Relaxed surfaces of Th7Na6GeF30 (R-3)

Miller indices refer to the conventional cell with roughly a = 14.6 Å, c = 9.7 Å. A slab's termination, or an adsorbate's site, needn't be the most stable one. Unless it was free, the lattice is the bulk crystal's, which may come from another functional.

A (11-20) slab (60 F, 2 Ge, 12 Na and 14 Th atoms), relaxed in r2SCAN with the first 42 atoms held:
88
Lattice="9.0695 0 0 3.5256 9.1376 0 0 0 30.9039" pbc="T T F"
F 6.245 1.453 12.106
F 3.894 5.938 12.193
F 3.66 3.116 12.324
Th 2.838 0.772 12.519
F 10.544 6.872 12.881
F 8.306 8.472 12.933
Na 7.328 5.991 12.952
F 6.473 3.864 13.138
F 1.397 2.518 13.285
Th 8.001 2.279 13.475
F 9.087 4.521 13.506
F 2.641 4.951 14.042
Th 3.414 7.314 14.206
F 3.831 1.384 14.416
F 5.378 8.786 14.364
Na 4.49 3.586 14.481
F 5.426 6.084 14.473
F 7.731 0.153 14.682
F 7.947 6.794 15.138
F 6.347 2.229 15.286
Na 8.907 8.88 15.259
F 9.02 2.34 15.618
Na 9.985 4.826 15.645
F 10.946 6.912 15.766
F 7.636 4.416 16.222
Na 1.807 0.983 16.423
F 4.397 7.623 16.431
F 2.466 3.185 16.488
F 4.445 4.92 16.54
Th 6.409 6.393 16.698
F 7.182 8.756 16.862
F 6.28 0.048 17.398
Th 7.367 2.289 17.429
F 4.9 2.05 17.619
F 8.895 0.705 17.766
F 10.586 5.235 17.97
F 8.349 6.835 18.023
Na 11.565 7.716 17.952
Th 3.459 3.797 18.385
F 2.637 1.453 18.579
F 5.929 7.768 18.711
F 9.122 3.116 18.798
F 1.424 2.395 7.736
Na 2.693 4.234 8.119
F 3.989 6.091 8.073
F 4.501 8.833 8.716
F 7.592 3.245 8.758
F 8.707 7.571 9.201
F 7.094 0.589 9.293
Na 8.127 5.396 9.266
Th 9.147 1.804 9.38
F 10.039 4.274 9.577
Th 4.494 6.91 10.062
F 3.549 4.523 10.176
F 6.129 5.362 10.179
F 11.194 6.61 10.25
F 4.296 0.716 10.676
F 2.006 2.272 10.696
Na 5.423 3.32 10.922
Th 9.689 8.38 10.986
F 8.625 3.214 11.35
F 8.924 6.003 11.305
F 6.319 7.68 11.458
Ge 9.046 0.006 11.795
Th 1.766 4.577 11.811
Ge 6.321 4.562 19.109
Th 8.057 9.13 19.093
F 3.504 6.026 19.446
F 6.742 1.355 19.554
F 9.969 7.703 19.599
Th 9.204 5.326 19.918
Na 0.875 1.248 19.982
F 4.291 2.297 20.207
F 2.002 3.853 20.228
F 2.748 0.045 20.728
F 7.699 7.097 20.654
F 3.694 8.344 20.725
Th 5.329 6.797 20.842
F 5.328 0.295 21.327
Th 6.22 2.765 21.524
F 8.273 3.98 21.611
Na 10.766 8.31 21.638
F 10.186 6.135 21.703
F 7.775 1.324 22.146
F 5.322 4.873 22.188
Na 3.604 0.335 22.785
F 5.834 7.616 22.831
F 4.874 2.174 23.168

A (0001) slab (120 F, 4 Ge, 24 Na and 28 Th atoms), relaxed in r2SCAN with the first 63 atoms held:
176
Lattice="14.6559 0 0 7.3279 12.6923 0 0 0 28.3398" pbc="T T F"
F 15.192 2.293 12.034
F 9.046 11.081 12.034
F 19.729 12.01 12.034
Th 6.597 1.861 12.598
Na 13.492 3.782 12.642
Th 9.746 4.783 12.598
Th 5.641 6.049 12.598
Na 19.291 9.794 12.642
Na 11.185 11.809 12.642
Th 0 0 12.707
Na 10.799 0.883 12.772
Na 2.693 2.899 12.772
Th 16.343 6.644 12.817
Th 12.238 7.909 12.817
Na 8.492 8.911 12.772
Th 15.386 10.832 12.817
F 11.971 5.589 13.24
F 18.486 7.573 13.24
F 13.51 12.223 13.24
F 2.254 0.682 13.38
F 12.938 1.611 13.38
F 6.791 10.399 13.38
F 16.006 4.648 13.745
F 10.678 9.199 13.745
F 17.284 11.538 13.745
F 14.251 6.966 13.927
F 16.153 8.859 13.927
F 13.563 9.56 13.927
F 4.752 2.376 14
F 10.222 2.927 14
F 7.01 7.389 14
Ge 7.328 4.231 14.339
F 7.646 1.073 14.678
F 4.434 5.534 14.678
F 9.904 6.085 14.678
F 15.061 1.495 14.752
F 8.42 11.594 14.752
F 20.487 12.295 14.752
F 13.306 3.814 14.934
F 19.356 9.616 14.934
F 11.306 11.955 14.934
F 16.374 6.85 15.299
F 12.401 7.78 15.299
F 15.192 10.755 15.299
F 10.826 0.889 15.439
F 2.685 2.873 15.439
F 8.473 8.931 15.439
Th 2.418 0.552 15.862
Th 12.969 1.818 15.862
Na 11.963 5.563 15.907
Na 18.513 7.579 15.907
Th 6.597 10.322 15.862
Na 13.492 12.243 15.907
Na 15.82 4.68 16.037
Th 14.656 8.462 15.972
Na 10.799 9.345 16.037
Na 17.349 11.36 16.037
Th 9.015 2.413 16.081
Th 4.91 3.678 16.081
Th 8.059 6.601 16.081
F 14.119 6.168 16.644
F 16.91 9.144 16.644
F 12.938 10.073 16.644
Ge 0 0 7.878
F 12.143 5.442 8.276
F 15.77 7.251 8.318
F 18.527 7.795 8.276
F 13.05 8.102 8.318
F 15.147 10.032 8.318
F 13.298 12.147 8.276
F 11.402 1.299 8.441
F 2.752 2.169 8.441
F 7.83 9.225 8.441
F 8.737 2.886 8.517
F 5.459 3.683 8.517
F 7.788 6.123 8.517
F 15.647 4.599 8.62
F 10.815 9.535 8.62
F 17.505 11.251 8.62
Na 4.674 1.247 9.211
Na 11.239 3.424 9.211
Na 6.071 8.021 9.211
Na 8.589 0.59 9.26
Na 3.545 4.959 9.26
Th 13.937 6.161 9.323
Na 9.851 7.143 9.26
Th 17.007 8.989 9.323
Th 13.023 10.234 9.323
Th 15.516 2.391 9.547
Th 7.328 4.231 9.531
Th 8.969 10.752 9.547
Th 19.483 12.242 9.547
F 13.535 3.754 9.814
F 19.293 9.845 9.814
F 11.139 11.786 9.814
F 6.795 1.855 10.153
F 9.652 4.957 10.153
F 5.537 5.88 10.153
F 10.42 0.465 10.634
F 2.52 3.436 10.634
F 9.043 8.792 10.634
F 1.479 0.398 10.682
F 13.572 1.082 10.682
F 12.081 6.602 10.748
F 17.553 7.162 10.748
F 6.933 11.213 10.682
F 14.333 11.621 10.748
Ge 14.656 8.462 11.123
F 14.958 5.314 11.374
F 11.779 9.774 11.374
F 17.231 10.296 11.374
F 8.435 3.114 11.517
F 5.807 3.83 11.517
F 7.742 5.748 11.517
F 4.687 1.171 11.67
F 11.298 3.473 11.67
F 5.999 8.048 11.67
F 8.44 0.483 12.286
F 3.526 5.141 12.286
F 10.017 7.068 12.286
F 4.657 1.338 16.589
F 11.168 3.364 16.589
F 6.159 7.99 16.589
F 8.576 0.422 16.997
F 3.405 5.054 16.997
F 10.003 7.216 16.997
F 6.906 2.709 17.227
F 8.857 4.626 17.227
F 6.221 5.358 17.227
Ge 0 0 17.564
F 13.802 3.148 17.654
F 19.685 10.379 17.654
F 10.481 11.858 17.654
F 11.676 1.14 17.94
F 2.477 2.01 17.94
F 15.811 7.377 17.869
F 13.139 8.003 17.869
F 7.83 9.542 17.94
F 15.017 10.004 17.869
F 15.76 4.667 18.481
F 10.817 9.402 18.481
F 17.39 11.315 18.481
F 9.108 2.542 18.551
F 4.976 3.533 18.551
F 7.9 6.617 18.551
F 12.031 5.586 18.771
F 18.459 7.626 18.771
F 13.478 12.173 18.771
Na 4.862 1.322 19.015
Na 11.08 3.55 19.015
Na 6.041 7.821 19.015
Th 7.328 4.231 19.158
Th 14.148 6.3 19.191
Th 16.782 9.103 19.191
Th 13.037 9.982 19.191
Na 8.509 0.367 19.272
Na 3.391 5.14 19.272
Na 10.084 7.186 19.272
Th 15.326 2.354 19.367
Th 9.032 10.935 19.367
Th 19.61 12.096 19.367
F 6.852 2.295 20.123
F 9.242 4.787 20.123
F 5.89 5.61 20.123
F 1.711 0.409 20.326
F 13.446 1.277 20.326
F 14.012 4.212 20.303
F 18.658 10.029 20.303
F 6.827 11.006 20.326
F 11.298 11.144 20.303
F 16.111 7.079 20.386
F 12.731 7.893 20.386
F 15.126 10.413 20.386
F 10.651 0.356 20.459
F 2.311 3.29 20.459
F 9.022 9.046 20.459

A (4-1-32) slab (120 F, 4 Ge, 24 Na and 28 Th atoms), relaxed in r2SCAN with the first 72 atoms held:
176
Lattice="9.0695 0 0 2.0184 23.426 0 0 0 29.8751" pbc="T T F"
F 9.375 22.743 12.324
F 6.35 3.373 12.847
F 4.11 19.248 12.812
F 4.823 16.234 12.92
F 9.989 18.655 12.879
F 2.404 15.075 12.967
F 2.128 4.942 13.101
Th 6.186 10.099 13.339
Th 6.364 0.981 13.421
Th 4.595 4.874 13.399
Na 8.105 6.523 13.366
Ge 3.526 2.041 13.508
Na 2.61 8.218 13.498
Na 1.03 11.916 13.49
Th 4.535 13.754 13.508
Na 8.04 15.591 13.527
Na 6.46 19.289 13.519
Th 0.687 3.1 13.595
Th 4.475 22.633 13.618
Th 2.884 17.408 13.677
Na 10.034 20.984 13.651
F 6.941 22.565 13.916
F 6.666 12.432 14.049
F 8.15 8.852 14.138
F 4.246 11.274 14.097
F 0.701 0.708 14.169
F 4.959 8.26 14.205
F 8.764 4.764 14.693
F 9.941 16.615 14.655
F 7.42 17.586 14.729
F 7.814 2.238 14.819
F 6.248 5.968 14.842
F 2.637 12.956 14.836
F 8.185 20.194 14.847
F 6.28 14.791 14.878
F 2.947 21.607 14.873
F 3.575 6.262 15.033
F 8.895 14.048 15.003
F 3.656 15.462 15.028
F 5.561 20.865 14.997
F 9.204 22.7 15.039
F 2.009 9.992 15.056
F 4.421 18.07 15.146
F 1.059 7.466 15.182
F 1.901 19.041 15.22
F 1.673 3.378 15.738
F 4.864 3.97 15.67
F 9.122 11.522 15.706
F 5.577 0.956 15.778
F 5.176 23.224 15.826
F 4.9 13.091 15.959
Na 1.807 14.672 16.224
Th 8.958 18.248 16.198
Th 9.136 9.13 16.28
Th 7.367 13.023 16.257
Na 3.802 20.065 16.348
Na 8.793 0.314 16.385
Na 7.213 4.011 16.377
Ge 6.298 10.189 16.367
Na 5.382 16.367 16.356
Th 7.307 21.902 16.367
Th 3.637 2.13 16.536
Na 1.718 5.707 16.509
Th 5.229 7.355 16.476
Th 3.459 11.249 16.454
F 7.695 7.288 16.774
F 9.438 20.581 16.908
F 3.473 8.857 17.028
F 1.852 17.001 16.996
F 7.018 19.422 16.955
F 7.731 16.408 17.063
F 2.466 12.913 17.551
Na 4.637 22.903 8.256
F 1.535 13.976 8.699
F 4.23 0.906 8.827
F 1.622 1.21 9.172
F 2.993 21.783 9.239
F 3.607 6.397 9.441
F 6.417 14.662 9.449
F 7.623 17.221 9.417
F 5.531 21.153 9.352
F 2.111 4.03 9.471
F 9.179 7.203 9.682
F 7.674 10.573 9.741
F 1.388 11.065 9.942
F 2.245 8.425 10.313
Ge 2.846 17.281 10.331
F 10.408 20.122 10.338
F 5.677 18.701 10.435
Th 3.274 2.05 10.485
Th 3.848 20.166 10.546
Th 5.71 16.321 10.643
Na 0.122 0.226 10.688
Th 1.853 5.968 10.667
Na 5.211 7.45 10.733
Na 7.203 12.716 10.662
Th 1.81 14.492 10.714
Th 9.241 9.401 10.783
Th 9.162 18.274 10.774
Na 7.241 21.942 10.799
Na 3.295 10.811 11.029
F 4.207 14.4 11.08
F 5.342 0.775 11.242
F 3.974 4.268 11.157
F 4.442 23.39 11.292
F 1.261 2.547 11.387
F 9.175 15.962 11.467
F 9.196 13.328 11.585
F 8.014 19.997 11.6
F 7.188 8.556 11.704
F 9.157 4.844 11.775
F 4.676 9.384 11.827
F 5.378 12.026 11.952
F 3.534 6.721 12.135
F 2.779 12.721 12.149
F 7.215 17.399 12.083
F 5.513 21.159 12.071
F 6.09 6.014 12.201
F 0.778 7.465 12.215
F 6.459 14.55 12.186
F 2.831 21.552 12.179
F 8.233 1.725 12.257
F 1.625 10.038 12.408
F 8.157 10.934 12.371
F 1.666 1.296 17.504
F 8.198 2.192 17.467
F 1.59 10.505 17.618
F 9.045 4.765 17.66
F 6.289 5.508 17.74
F 3.734 6.216 17.674
F 9.01 14.104 17.696
F 5.382 21.105 17.69
F 9.063 22.935 17.726
F 6.329 14.497 17.804
F 4.626 18.256 17.792
F 4.445 0.204 17.923
F 5.147 2.846 18.048
F 0.667 7.386 18.1
F 2.635 3.674 18.171
F 3.828 15.659 18.275
F 2.645 22.328 18.29
F 2.667 19.694 18.408
F 8.563 9.683 18.488
F 4.481 11.455 18.633
F 7.399 12.266 18.583
F 5.849 7.962 18.718
Na 6.528 1.419 18.846
F 7.634 21.255 18.795
Th 0.582 2.829 19.092
Na 4.612 4.779 19.142
Na 4.6 13.714 19.076
Th 2.68 17.382 19.101
Th 7.971 6.262 19.208
Na 9.701 12.004 19.187
Th 6.132 19.335 19.232
Th 10.031 21.164 19.161
Na 4.639 22.94 19.213
Th 7.994 15.49 19.329
Th 6.549 10.18 19.391
F 6.164 16.955 19.44
F 1.433 15.534 19.537
Ge 8.996 18.375 19.544
F 7.578 3.805 19.562
F 8.435 1.165 19.933
F 2.149 1.657 20.134
F 0.644 5.027 20.193
F 6.216 5.833 20.434
F 7.712 8.2 20.404
F 5.424 20.994 20.426
F 6.311 14.503 20.523
F 4.218 18.435 20.458
F 8.849 13.873 20.636
F 8.201 11.02 20.703
F 5.593 11.324 21.048
F 10.306 21.68 21.176
Na 7.205 12.753 21.619

A (01-12) slab (90 F, 3 Ge, 18 Na and 21 Th atoms), relaxed in r2SCAN with the first 78 atoms held:
132
Lattice="9.0695 0 0 0 14.6559 0 0 0 32.4857" pbc="T T F"
F 1.673 2.576 12.025
F 7.814 1.146 12.34
F 3.351 8.678 12.379
Th 6.364 13.925 12.446
Na 5.333 10.021 12.657
F 1.122 6.923 13.043
Na 4.556 6.164 13.096
F 6.163 7.864 13.127
F 7.357 12.028 13.058
F 0.701 14.338 13.127
F 2.654 4.643 13.189
Th 3.637 2.418 13.498
F 8.426 8.825 13.724
F 5.577 1.093 13.94
F 5.175 3.978 13.9
F 0.803 11.158 13.903
F 8.174 3.35 14.017
F 7.772 6.235 13.977
Th 1.823 9.015 13.963
F 3.476 10.826 14.014
Th 2.457 12.969 13.953
F 4.923 13.159 14.192
Th 0.642 4.91 14.419
F 1.625 2.685 14.728
Na 8.793 1.164 14.821
F 3.578 7.646 14.79
F 7.186 14.119 14.79
F 3.157 0.405 14.874
F 5.992 9.956 14.859
Na 8.016 11.963 15.26
Th 6.985 8.059 15.471
F 0.929 13.306 15.538
F 5.534 6.182 15.577
F 4.41 2.254 15.861
F 2.606 4.752 15.892
Na 6.135 3.857 15.986
F 2.092 10.222 16.09
Th 5.288 0 16.243
Ge 0.754 7.328 16.243
F 3.543 12.938 16.195
F 7.034 1.718 16.29
F 8.485 4.434 16.396
Na 4.441 10.799 16.5
F 7.971 9.904 16.594
F 6.167 12.401 16.625
F 0.579 1.35 16.948
F 5.042 8.473 16.909
Th 3.592 6.597 17.015
Na 2.561 2.693 17.226
F 4.585 4.7 17.627
F 7.419 14.251 17.612
F 3.391 0.537 17.696
F 6.999 7.01 17.696
Na 1.784 13.492 17.665
F 8.952 11.971 17.758
Th 0.865 9.746 18.067
F 5.654 1.497 18.293
Th 8.12 1.687 18.532
F 7.101 3.83 18.472
Th 8.754 5.641 18.522
F 2.805 8.42 18.509
F 2.403 11.306 18.469
F 5 13.563 18.546
F 0.704 3.498 18.583
F 5.402 10.678 18.586
F 2.151 5.831 18.761
Th 6.939 12.238 18.988
F 7.922 10.013 19.297
F 0.806 0.318 19.359
F 3.22 2.628 19.428
F 4.414 6.791 19.359
F 0.385 7.733 19.442
Na 6.021 8.492 19.39
Na 5.244 4.635 19.829
Th 4.213 0.731 20.04
F 7.226 5.978 20.107
F 2.762 13.51 20.146
F 8.903 12.08 20.46
F 6.102 1.975 7.94
Na 8.065 2.747 8.017
F 3.985 14.245 8.464
F 4.79 11.445 8.553
F 3.982 3.661 8.825
F 2.056 1.609 9.208
Th 4.452 1.67 9.438
F 2.192 10.559 9.413
F 1.353 13.575 9.51
Th 3.384 12.401 9.823
F 0.267 7.202 9.934
F 8.541 2.342 10.031
Na 2.105 8.518 10.146
F 6.272 0.426 10.316
Th 0.753 0.711 10.947
F 7.205 9.265 11.104
F 8.277 13.49 11.07
F 6.401 5.913 11.278
F 5.216 11.998 11.356
F 4.945 2.892 11.455
Na 8.816 11.159 11.531
Ge 3.515 0.025 11.742
Th 8.068 7.308 11.732
F 0.793 9.149 11.778
F 2.147 11.81 11.823
Na 7.163 3.51 12.005
F 8.88 5.055 12.078
F 1.696 9.601 20.408
Na 3.413 11.145 20.481
F 8.429 2.846 20.663
F 0.714 5.507 20.707
Ge 7.062 14.631 20.744
Th 2.508 7.348 20.754
Na 1.761 3.497 20.954
F 5.631 11.764 21.031
F 5.361 2.658 21.13
F 4.175 8.743 21.208
F 2.3 1.166 21.416
F 3.371 5.391 21.382
Th 0.754 13.945 21.538
F 4.304 14.229 22.17
Na 8.471 6.138 22.34
F 2.035 12.314 22.455
F 1.24 7.454 22.551
Th 7.192 2.255 22.663
F 0.154 1.081 22.976
Th 6.125 12.985 23.048
F 8.385 4.097 23.073
F 8.521 13.047 23.278
F 6.595 10.995 23.66
F 5.787 3.21 23.932
F 6.592 0.41 24.022
Na 2.512 11.908 24.469
F 4.475 12.681 24.546
